Relaxed structures from a DFT study of these cases:
- dicarbonyl(cyclopentadienyl)cobalt adsorbed on amorphous SiO2 with 4.1 OH per nm²
- the reaction O-H* + CoCp(CO)2 → O-Co(CO)2* + CpH (CoCp(CO)2 = dicarbonyl(cyclopentadienyl)cobalt) on amorphous SiO2 with 4.1 OH per nm²
- the reaction CoCp(CO)2 → Co(C5H5)(CO)* + CO (CoCp(CO)2 = dicarbonyl(cyclopentadienyl)cobalt) on amorphous SiO2 with 4.1 OH per nm²

They can include metastable forms and reference structures, such as a clean host or a free molecule. Learned potentials proposed many of the starting structures, and made any amorphous part.

A slab (C6CoH17O61Si29), relaxed in r2SCAN+rVV10 with the first 34 atoms held:
114
Lattice="12.0481 0 0 -0.1842 12.0409 0 0 0 30" pbc="T T F"
H 6.495 8.504 6
H 1.397 2.37 6.221
H 5.891 4.253 6.189
H 11.44 11.547 6.235
O 0.269 11.591 6.618
O 0.771 2.226 6.933
O 8.161 3.645 7.092
H 10.633 4.226 7.212
Si 6.606 3.958 7.436
Si 6.571 8.685 7.449
Si 0.771 0.764 7.654
O 7.192 10.182 7.744
H 2.94 4.14 7.884
Si 9.444 3.98 8.027
O 5.941 2.668 8.148
O 7.549 7.546 8.092
O 5.076 8.57 8.086
O 2.237 0.405 8.21
O 6.488 5.182 8.481
O 9.145 0.083 8.704
O 11.695 0.874 8.784
O 9.067 5.368 8.81
O 3.884 10.753 8.875
O 9.703 2.679 8.951
Si 7.654 6.183 8.968
Si 7.948 10.878 9.001
Si 3.326 0.06 9.346
Si 10.2 1.178 9.301
Si 4.285 9.267 9.312
O 8.806 9.659 9.647
O 2.968 8.441 9.835
O 6.863 11.426 10.101
O 5.329 9.28 10.562
O 2.308 11.819 10.685
Si 3.015 4.296 9.332
O 3.004 5.892 9.469
O 4.471 1.166 9.661
Si 5.366 2.516 9.668
O 4.388 3.751 9.987
O 1.813 3.589 10.16
O 7.315 6.416 10.535
Si 2.846 7.023 10.581
O 6.534 2.626 10.805
O 10.354 1.092 10.901
Si 9.203 9.467 11.212
O 1.407 6.788 11.298
O 10.696 9.972 11.487
O 11.735 3.277 11.55
O 4.131 7.035 11.583
Si 1.302 3.309 11.674
O 9 7.954 11.708
Si 7.116 11.489 11.705
O 9.055 3.18 11.773
Si 10.464 2.356 11.918
Si 4.961 8.406 11.913
O 7.969 0.864 12.035
Si 7.622 2.437 11.995
Si 7.651 7.083 11.96
Si 2.012 0.279 12.143
O 8.187 10.36 12.099
O 1.949 1.912 12.222
O 0.341 11.769 12.367
O 6.409 8.003 12.488
O 1.699 4.568 12.652
O 5.88 11.332 12.739
Si 1.185 6.117 12.766
Si 11.435 10.555 12.8
O 3.98 9.267 12.858
O 7.928 6.049 13.166
O 2.774 11.628 13.268
O 10.74 1.814 13.403
O 11.727 6.123 13.389
O 0.244 9.301 13.355
O 7.146 2.764 13.512
O 1.974 7.168 13.735
O 10.359 11.201 13.845
Si 3.377 10.286 13.963
Si 1.183 8.456 14.377
Si 5.964 11.289 14.388
Si 10.35 0.665 14.476
H 8.042 10.457 14.589
Si 8.237 6.483 14.714
O 9.703 7.203 14.728
O 8.79 0.962 14.81
Si 7.426 1.842 14.839
Si 11.194 6.622 14.863
O 2.294 9.503 14.888
O 7.141 10.28 14.886
O 4.58 10.698 14.945
O 6.254 0.745 14.964
H 7.043 8.366 15.135
O 7.114 7.425 15.355
O 0.158 7.769 15.437
O 8.346 5.126 15.617
O 11.312 0.697 15.756
H 7.598 3.801 15.929
O 11.036 5.382 15.9
H 9.232 5.006 16.008
O 7.333 2.853 16.107
H 11.74 4.848 16.273
H 11.248 1.427 16.388
O 10.755 2.892 17.453
C 9.613 2.666 17.643
H 5.214 1.805 17.873
Co 8.002 2.254 17.879
H 6.601 11.669 17.854
C 6.945 0.52 18.438
C 6.089 1.665 18.49
C 8.039 0.796 19.287
C 6.596 2.616 19.415
H 8.89 0.157 19.463
H 6.146 3.558 19.679
C 7.833 2.1 19.88
H 8.506 2.581 20.573

A slab (C6CoH17O61Si29), relaxed in r2SCAN+rVV10 with the first 34 atoms held:
114
Lattice="12.0481 0 0 -0.1842 12.0409 0 0 0 30" pbc="T T F"
H 6.495 8.504 6
H 1.397 2.37 6.221
H 5.891 4.253 6.189
H 11.44 11.547 6.236
O 0.269 11.59 6.618
O 0.771 2.226 6.933
O 8.161 3.645 7.092
H 10.634 4.226 7.212
Si 6.606 3.958 7.436
Si 6.571 8.685 7.449
Si 0.771 0.764 7.654
O 7.192 10.182 7.744
H 2.94 4.14 7.884
Si 9.444 3.98 8.027
O 5.941 2.668 8.148
O 7.549 7.546 8.092
O 5.076 8.57 8.086
O 2.237 0.405 8.21
O 6.488 5.182 8.481
O 9.145 0.083 8.704
O 11.695 0.874 8.784
O 9.067 5.368 8.81
O 3.884 10.753 8.875
O 9.703 2.679 8.951
Si 7.654 6.183 8.968
Si 7.948 10.878 9.001
Si 3.326 0.06 9.347
Si 10.2 1.178 9.301
Si 4.285 9.267 9.312
O 8.806 9.659 9.647
O 2.968 8.441 9.835
O 6.863 11.426 10.101
O 5.329 9.28 10.562
O 2.308 11.819 10.685
Si 3.002 4.293 9.331
O 3.006 5.889 9.458
O 4.476 1.163 9.665
Si 5.362 2.521 9.669
O 4.372 3.745 9.987
O 1.794 3.59 10.157
O 7.31 6.428 10.53
Si 2.854 7.019 10.571
O 6.528 2.662 10.806
O 10.342 1.087 10.902
Si 9.199 9.476 11.216
O 1.415 6.791 11.281
O 10.69 9.983 11.495
O 11.728 3.249 11.575
O 4.14 7.028 11.573
Si 1.295 3.302 11.677
O 8.993 7.965 11.716
Si 7.106 11.493 11.704
O 9.053 3.172 11.82
Si 10.457 2.33 11.945
Si 4.96 8.401 11.911
O 7.945 0.876 11.996
Si 7.605 2.446 12.001
Si 7.648 7.087 11.957
Si 2.014 0.279 12.142
O 8.189 10.375 12.108
O 1.961 1.911 12.22
O 0.339 11.775 12.35
O 6.406 8.002 12.498
O 1.685 4.568 12.643
Si 1.173 6.115 12.74
O 5.876 11.334 12.747
Si 11.46 10.548 12.798
O 3.971 9.257 12.854
O 7.928 6.029 13.139
O 11.692 6.175 13.294
O 0.282 9.288 13.313
O 2.759 11.613 13.272
O 10.735 1.766 13.424
O 7.102 2.739 13.523
O 1.965 7.14 13.735
O 10.437 11.171 13.905
Si 3.357 10.267 13.963
Si 1.178 8.433 14.365
Si 5.938 11.266 14.396
Si 10.296 0.628 14.491
H 7.978 10.358 14.491
O 8.695 0.815 14.656
Si 8.251 6.403 14.697
O 9.691 7.167 14.724
Si 7.405 1.778 14.815
Si 11.197 6.598 14.8
O 2.283 9.477 14.893
O 7.104 10.237 14.884
O 6.203 0.721 14.998
O 4.554 10.676 14.95
H 6.978 8.206 15.184
O 7.104 7.271 15.4
O 0.123 7.763 15.407
O 8.435 5.012 15.536
H 9.378 4.826 15.711
O 11.221 5.225 15.666
O 11.031 0.802 15.907
H 7.718 3.679 15.957
O 7.508 2.721 16.139
H 10.495 1.261 16.588
H 11.325 5.173 16.625
H 7.809 11.354 17.11
Co 8.461 2.09 17.798
C 8.002 0.034 17.913
H 5.91 0.83 17.88
C 9.632 3.303 17.913
O 10.436 4.135 18.084
C 6.879 0.818 18.358
C 9.099 0.378 18.724
H 9.912 12.01 18.667
C 7.255 1.603 19.464
C 8.651 1.381 19.662
H 6.624 2.277 20.02
H 9.267 1.85 20.414

A slab (C2CoH11O62Si29), relaxed in r2SCAN+rVV10 with the first 34 atoms held:
105
Lattice="12.0481 0 0 -0.1842 12.0409 0 0 0 30" pbc="T T F"
H 6.495 8.504 6
H 1.397 2.37 6.221
H 5.891 4.253 6.189
H 11.44 11.547 6.236
O 0.269 11.59 6.618
O 0.771 2.226 6.933
O 8.161 3.645 7.092
H 10.634 4.226 7.212
Si 6.606 3.958 7.436
Si 6.571 8.685 7.449
Si 0.771 0.764 7.654
O 7.192 10.182 7.744
H 2.94 4.14 7.884
Si 9.444 3.98 8.027
O 5.941 2.668 8.148
O 7.549 7.546 8.092
O 5.076 8.57 8.086
O 2.237 0.405 8.21
O 6.488 5.182 8.481
O 9.145 0.083 8.704
O 11.695 0.874 8.784
O 9.067 5.368 8.81
O 3.884 10.753 8.875
O 9.703 2.679 8.951
Si 7.654 6.183 8.968
Si 7.948 10.878 9
Si 3.326 0.06 9.346
Si 10.2 1.178 9.301
Si 4.285 9.267 9.312
O 8.806 9.659 9.647
O 2.968 8.441 9.835
O 6.863 11.426 10.101
O 5.329 9.28 10.562
O 2.308 11.819 10.685
Si 3.017 4.295 9.33
O 3.01 5.891 9.467
O 4.47 1.165 9.66
Si 5.365 2.515 9.667
O 4.388 3.75 9.987
O 1.813 3.585 10.153
O 7.332 6.413 10.541
Si 2.845 7.022 10.577
O 6.536 2.623 10.797
O 10.365 1.097 10.9
Si 9.195 9.48 11.217
O 1.402 6.786 11.284
O 10.683 9.997 11.501
O 11.74 3.282 11.551
O 4.127 7.035 11.586
O 9.055 3.193 11.748
Si 1.308 3.309 11.67
O 9.007 7.965 11.721
Si 7.111 11.501 11.706
Si 10.46 2.37 11.906
Si 4.959 8.406 11.913
O 7.992 0.867 12.011
Si 7.627 2.437 11.984
Si 7.659 7.093 11.963
Si 2.011 0.28 12.142
O 8.17 10.36 12.102
O 1.954 1.913 12.22
O 0.335 11.782 12.369
O 6.407 7.998 12.483
O 1.708 4.57 12.641
Si 1.175 6.111 12.749
O 5.87 11.376 12.738
Si 11.435 10.568 12.812
O 3.988 9.267 12.865
O 7.945 6.084 13.194
O 11.706 6.117 13.349
O 2.761 11.619 13.267
O 10.709 1.84 13.402
O 0.235 9.309 13.365
O 7.162 2.766 13.495
O 1.954 7.164 13.724
O 10.379 11.216 13.88
Si 3.373 10.283 13.967
Si 1.171 8.449 14.378
Si 5.94 11.356 14.392
Si 10.326 0.686 14.467
Si 8.186 6.54 14.744
H 8.038 10.657 14.715
O 8.763 0.919 14.807
Si 7.439 1.89 14.872
Si 11.269 6.51 14.881
O 9.732 6.975 14.889
O 2.291 9.49 14.887
O 7.137 10.363 14.89
O 4.571 10.725 14.941
O 6.229 0.811 14.963
H 7.15 8.578 15.079
O 7.18 7.633 15.315
O 0.141 7.752 15.43
H 8.433 4.431 15.699
O 7.894 5.25 15.733
O 11.277 0.776 15.768
O 11.472 5.185 15.8
O 7.532 2.886 16.102
H 11.324 1.606 16.246
Co 6.269 4.269 16.196
C 5.18 5.601 16.221
O 4.39 6.43 16.224
C 4.967 3.261 16.624
H 11.726 5.319 16.715
O 4.082 2.598 16.923

A slab (H12O60Si29), relaxed in r2SCAN+rVV10 with the first 34 atoms held:
101
Lattice="12.0481 0 0 -0.1842 12.0409 0 0 0 30" pbc="T T F"
H 6.495 8.504 6
H 1.397 2.37 6.221
H 5.891 4.253 6.189
H 11.44 11.547 6.236
O 0.269 11.59 6.618
O 0.771 2.226 6.933
O 8.161 3.645 7.092
H 10.634 4.226 7.212
Si 6.606 3.958 7.436
Si 6.571 8.685 7.449
Si 0.771 0.764 7.654
O 7.192 10.182 7.744
H 2.94 4.14 7.884
Si 9.444 3.98 8.027
O 5.941 2.668 8.148
O 7.549 7.546 8.092
O 5.076 8.57 8.086
O 2.237 0.405 8.21
O 6.488 5.182 8.481
O 9.145 0.083 8.704
O 11.695 0.874 8.784
O 9.067 5.368 8.81
O 3.884 10.753 8.875
O 9.703 2.679 8.951
Si 7.654 6.183 8.968
Si 7.948 10.878 9
Si 3.326 0.06 9.346
Si 10.2 1.178 9.301
Si 4.285 9.267 9.312
O 8.806 9.659 9.647
O 2.968 8.441 9.835
O 6.863 11.426 10.101
O 5.329 9.28 10.562
O 2.308 11.819 10.685
Si 3.024 4.289 9.322
O 3.036 5.885 9.44
O 4.473 1.162 9.661
Si 5.363 2.513 9.662
O 4.39 3.746 9.992
O 1.818 3.558 10.124
O 7.34 6.414 10.54
Si 2.859 7.011 10.552
O 6.539 2.621 10.785
O 10.352 1.101 10.904
O 1.404 6.76 11.222
Si 9.171 9.487 11.224
O 11.76 3.268 11.543
O 10.641 10.048 11.516
Si 1.332 3.291 11.648
O 4.131 7.024 11.569
O 9.056 3.201 11.721
O 9.017 7.97 11.701
Si 7.085 11.51 11.706
Si 10.463 2.385 11.894
Si 4.979 8.381 11.914
Si 7.629 2.458 11.967
Si 7.698 7.063 11.977
Si 1.99 0.264 12.137
O 7.961 0.878 12.052
O 8.128 10.357 12.112
O 1.967 1.897 12.216
O 0.297 11.81 12.369
O 6.415 7.942 12.5
O 1.766 4.555 12.591
Si 1.184 6.082 12.683
O 5.821 11.394 12.715
Si 11.388 10.607 12.829
O 4.018 9.233 12.894
O 8.063 6.023 13.149
O 11.716 6.028 13.255
O 2.705 11.556 13.258
O 10.679 1.889 13.411
O 0.167 9.349 13.403
O 7.156 2.835 13.475
O 1.913 7.171 13.657
O 10.337 11.277 13.901
Si 3.329 10.231 13.97
Si 1.085 8.402 14.354
Si 5.87 11.377 14.367
Si 10.283 0.752 14.477
H 7.941 10.508 14.494
Si 8.353 6.451 14.716
O 8.725 1.012 14.848
Si 7.373 1.918 14.802
O 6.167 0.853 14.916
Si 11.44 6.192 14.879
O 8.337 8.059 14.866
O 2.239 9.425 14.876
O 7.07 10.429 14.899
O 4.501 10.759 14.941
H 7.516 8.559 14.957
O 9.869 6.021 15.105
O 0.035 7.64 15.341
H 11.961 4.166 15.693
O 0.214 5.077 15.718
O 7.281 5.774 15.699
O 11.223 1.016 15.769
H 7.221 4.809 15.765
O 7.342 2.994 16.019
H 11.407 0.293 16.37
H 7.433 2.681 16.921

A slab (C2CoH11O62Si29), relaxed in r2SCAN+rVV10 with the first 34 atoms held:
105
Lattice="12.0481 0 0 -0.1842 12.0409 0 0 0 30" pbc="T T F"
H 6.495 8.504 6
H 1.397 2.37 6.221
H 5.891 4.253 6.189
H 11.44 11.547 6.235
O 0.269 11.591 6.618
O 0.771 2.226 6.933
O 8.161 3.645 7.092
H 10.633 4.226 7.212
Si 6.606 3.958 7.436
Si 6.571 8.685 7.449
Si 0.771 0.764 7.654
O 7.192 10.182 7.744
H 2.94 4.14 7.884
Si 9.444 3.98 8.027
O 5.941 2.668 8.148
O 7.549 7.546 8.092
O 5.076 8.57 8.086
O 2.237 0.405 8.21
O 6.488 5.182 8.481
O 9.145 0.083 8.704
O 11.695 0.874 8.784
O 9.067 5.368 8.81
O 3.884 10.753 8.875
O 9.703 2.679 8.951
Si 7.654 6.183 8.968
Si 7.948 10.878 9.001
Si 3.326 0.06 9.346
Si 10.2 1.178 9.301
Si 4.285 9.267 9.312
O 8.806 9.659 9.647
O 2.968 8.441 9.835
O 6.863 11.426 10.101
O 5.329 9.28 10.562
O 2.308 11.819 10.685
Si 3.009 4.292 9.33
O 2.997 5.888 9.467
O 4.471 1.166 9.661
Si 5.363 2.518 9.668
O 4.381 3.75 9.985
O 1.804 3.575 10.148
O 7.333 6.428 10.537
Si 2.845 7.021 10.576
O 6.528 2.637 10.803
O 10.357 1.095 10.901
Si 9.198 9.491 11.216
O 1.405 6.796 11.29
O 10.684 10.014 11.489
O 11.739 3.267 11.565
O 4.133 7.03 11.577
Si 1.307 3.3 11.668
O 9.014 7.978 11.726
Si 7.108 11.502 11.708
O 9.051 3.193 11.753
Si 10.452 2.362 11.914
Si 4.964 8.399 11.911
O 7.975 0.874 12.007
Si 7.619 2.445 11.991
Si 7.672 7.097 11.96
Si 2.012 0.279 12.141
O 8.171 10.367 12.103
O 1.965 1.911 12.221
O 0.333 11.791 12.363
O 6.41 7.989 12.493
O 1.715 4.566 12.629
Si 1.17 6.101 12.743
O 5.868 11.365 12.745
Si 11.442 10.57 12.802
O 3.988 9.25 12.869
O 7.981 6.069 13.161
O 11.7 6.102 13.334
O 0.242 9.301 13.331
O 2.754 11.605 13.265
O 10.687 1.823 13.409
O 7.158 2.767 13.506
O 1.943 7.141 13.741
O 10.402 11.202 13.891
Si 3.356 10.266 13.964
Si 1.142 8.434 14.366
Si 5.92 11.353 14.398
Si 10.305 0.668 14.471
Si 8.18 6.367 14.748
O 8.726 0.851 14.771
Si 7.436 1.875 14.864
Si 11.322 6.401 14.911
O 2.27 9.47 14.878
O 7.114 10.349 14.911
O 4.553 10.71 14.939
H 8.001 10.728 14.86
O 6.219 0.803 14.975
O 9.742 6.631 15.015
H 7.233 8.636 15.032
O 7.315 7.687 15.285
O 0.088 7.746 15.4
O 7.424 5.345 15.708
O 11.212 0.784 15.8
O 11.733 5.133 15.831
H 7.51 3.804 16.001
O 7.574 2.817 16.133
H 11.143 1.582 16.328
Co 6.098 6.562 16.302
H 0.43 5.225 16.426
C 5.006 7.766 16.845
C 5.116 5.372 17.027
O 4.271 8.548 17.248
O 4.428 4.582 17.487

A slab (C2CoH11O62Si29), relaxed in r2SCAN+rVV10 with the first 34 atoms held:
105
Lattice="12.0481 0 0 -0.1842 12.0409 0 0 0 30" pbc="T T F"
H 6.495 8.504 6
H 1.397 2.37 6.221
H 5.891 4.253 6.189
H 11.44 11.547 6.236
O 0.269 11.59 6.618
O 0.771 2.226 6.933
O 8.161 3.645 7.092
H 10.634 4.226 7.212
Si 6.606 3.958 7.436
Si 6.571 8.685 7.449
Si 0.771 0.764 7.654
O 7.192 10.182 7.744
H 2.94 4.14 7.884
Si 9.444 3.98 8.027
O 5.941 2.668 8.148
O 7.549 7.546 8.092
O 5.076 8.57 8.086
O 2.237 0.405 8.21
O 6.488 5.182 8.481
O 9.145 0.083 8.704
O 11.695 0.874 8.784
O 9.067 5.368 8.81
O 3.884 10.753 8.875
O 9.703 2.679 8.951
Si 7.654 6.183 8.968
Si 7.948 10.878 9.001
Si 3.326 0.06 9.347
Si 10.2 1.178 9.301
Si 4.285 9.267 9.312
O 8.806 9.659 9.647
O 2.968 8.441 9.835
O 6.863 11.426 10.101
O 5.329 9.28 10.562
O 2.308 11.819 10.685
Si 3.01 4.293 9.33
O 2.998 5.889 9.47
O 4.471 1.166 9.662
Si 5.364 2.518 9.669
O 4.382 3.751 9.986
O 1.805 3.576 10.148
O 7.332 6.424 10.537
Si 2.844 7.022 10.579
O 6.53 2.637 10.804
O 10.361 1.096 10.9
Si 9.198 9.487 11.216
O 1.405 6.794 11.295
O 10.686 10.006 11.487
O 11.741 3.271 11.565
O 4.131 7.033 11.581
Si 1.309 3.303 11.67
O 9.012 7.974 11.725
Si 7.111 11.504 11.708
O 9.055 3.194 11.753
Si 10.456 2.364 11.913
Si 4.963 8.402 11.912
O 7.982 0.875 12.002
Si 7.623 2.445 11.99
Si 7.669 7.096 11.959
Si 2.012 0.281 12.14
O 8.173 10.366 12.103
O 1.964 1.912 12.221
O 0.333 11.791 12.36
O 6.411 7.993 12.489
O 1.719 4.566 12.632
Si 1.178 6.101 12.751
Si 11.447 10.565 12.796
O 5.875 11.373 12.75
O 3.993 9.257 12.873
O 7.965 6.069 13.167
O 11.706 6.096 13.341
O 0.258 9.303 13.323
O 2.756 11.609 13.265
O 10.694 1.821 13.406
O 7.163 2.763 13.506
O 1.948 7.147 13.742
O 10.402 11.193 13.884
Si 3.361 10.273 13.966
Si 1.152 8.44 14.369
Si 5.926 11.358 14.402
Si 10.314 0.66 14.463
Si 8.178 6.415 14.743
O 8.736 0.847 14.767
H 8.008 10.692 14.829
Si 7.45 1.875 14.864
Si 11.287 6.453 14.887
O 2.277 9.478 14.883
O 7.112 10.343 14.914
O 4.557 10.72 14.943
O 6.231 0.805 14.986
O 9.723 6.812 14.96
H 7.168 8.643 15.057
O 7.234 7.683 15.268
O 0.088 7.765 15.398
O 11.231 0.769 15.786
O 11.645 5.143 15.772
O 7.532 5.366 15.754
H 7.568 3.81 15.995
O 7.598 2.822 16.129
H 11.224 1.593 16.276
Co 6.178 6.526 16.414
H 11.614 5.223 16.728
C 5.019 7.673 16.939
C 5.381 5.321 17.32
O 4.237 8.426 17.304
O 4.829 4.518 17.918

A slab (C7CoH17O62Si29), relaxed in r2SCAN+rVV10 with the first 34 atoms held:
116
Lattice="12.0481 0 0 -0.1842 12.0409 0 0 0 30" pbc="T T F"
H 6.495 8.504 6
H 1.397 2.37 6.221
H 5.891 4.253 6.189
H 11.44 11.547 6.236
O 0.269 11.59 6.618
O 0.771 2.226 6.933
O 8.161 3.645 7.092
H 10.634 4.226 7.212
Si 6.606 3.958 7.436
Si 6.571 8.685 7.449
Si 0.771 0.764 7.654
O 7.192 10.182 7.744
H 2.94 4.14 7.884
Si 9.444 3.98 8.027
O 5.941 2.668 8.148
O 7.549 7.546 8.092
O 5.076 8.57 8.086
O 2.237 0.405 8.21
O 6.488 5.182 8.481
O 9.145 0.083 8.704
O 11.695 0.874 8.784
O 9.067 5.368 8.81
O 3.884 10.753 8.875
O 9.703 2.679 8.951
Si 7.654 6.183 8.968
Si 7.948 10.878 9
Si 3.326 0.06 9.346
Si 10.2 1.178 9.301
Si 4.285 9.267 9.312
O 8.806 9.659 9.647
O 2.968 8.441 9.835
O 6.863 11.426 10.101
O 5.329 9.28 10.562
O 2.308 11.819 10.685
Si 3.032 4.306 9.33
O 3.048 5.9 9.476
O 4.478 1.159 9.664
Si 5.373 2.509 9.67
O 4.397 3.742 9.976
O 1.819 3.617 10.159
O 7.303 6.457 10.521
Si 2.854 7.027 10.586
O 6.554 2.616 10.799
O 10.339 1.067 10.898
Si 9.177 9.466 11.22
O 1.405 6.785 11.274
O 11.732 3.256 11.514
O 10.658 10.002 11.484
O 4.114 7.062 11.617
Si 1.3 3.325 11.664
O 8.987 7.958 11.748
Si 7.091 11.492 11.709
O 9.073 3.159 11.835
Si 10.49 2.317 11.909
Si 4.952 8.43 11.934
O 7.984 0.852 12.031
Si 7.611 2.415 12.012
Si 7.632 7.087 11.966
Si 1.992 0.297 12.129
O 8.143 10.34 12.11
O 1.952 1.932 12.215
O 0.301 11.82 12.308
O 6.391 7.986 12.522
O 1.64 4.582 12.659
Si 1.144 6.138 12.746
O 5.85 11.377 12.736
Si 11.429 10.592 12.773
O 4.733 4.305 12.864
O 3.972 9.319 12.854
O 7.899 5.951 13.07
O 11.668 6.197 13.31
O 0.272 9.353 13.29
O 2.708 11.64 13.277
O 10.782 1.801 13.398
O 7.151 2.759 13.525
H 9.371 3.897 13.558
O 1.925 7.188 13.727
O 10.385 11.21 13.868
C 4.535 4.582 13.962
Si 3.348 10.312 13.974
H 7.829 10.148 14.261
O 9.43 4.299 14.436
Si 1.141 8.486 14.351
Si 5.939 11.329 14.397
Si 10.339 0.679 14.474
Si 8.57 5.687 14.518
O 8.792 0.963 14.806
Si 7.442 1.871 14.89
Si 11.256 6.535 14.878
O 9.66 6.835 14.901
O 2.259 9.516 14.889
O 7.116 10.341 14.878
O 4.522 10.8 14.948
O 6.249 0.785 14.983
O 4.801 7.774 15.257
C 4.553 6.657 15.389
O 0.055 7.845 15.379
H 1.878 3.345 15.503
H 6.523 5.498 15.545
Co 4.197 4.995 15.595
O 11.309 0.915 15.747
H 11.206 4.502 15.706
O 7.489 5.544 15.711
H 4.298 2.196 15.887
O 11.685 5.324 15.864
H 7.553 3.744 16.116
O 7.412 2.786 16.201
C 2.651 3.707 16.163
C 3.944 3.099 16.362
H 11.258 0.313 16.491
C 2.598 4.875 16.94
H 1.772 5.565 16.986
C 4.671 3.879 17.297
C 3.861 5 17.621
H 5.664 3.668 17.657
H 4.139 5.81 18.277
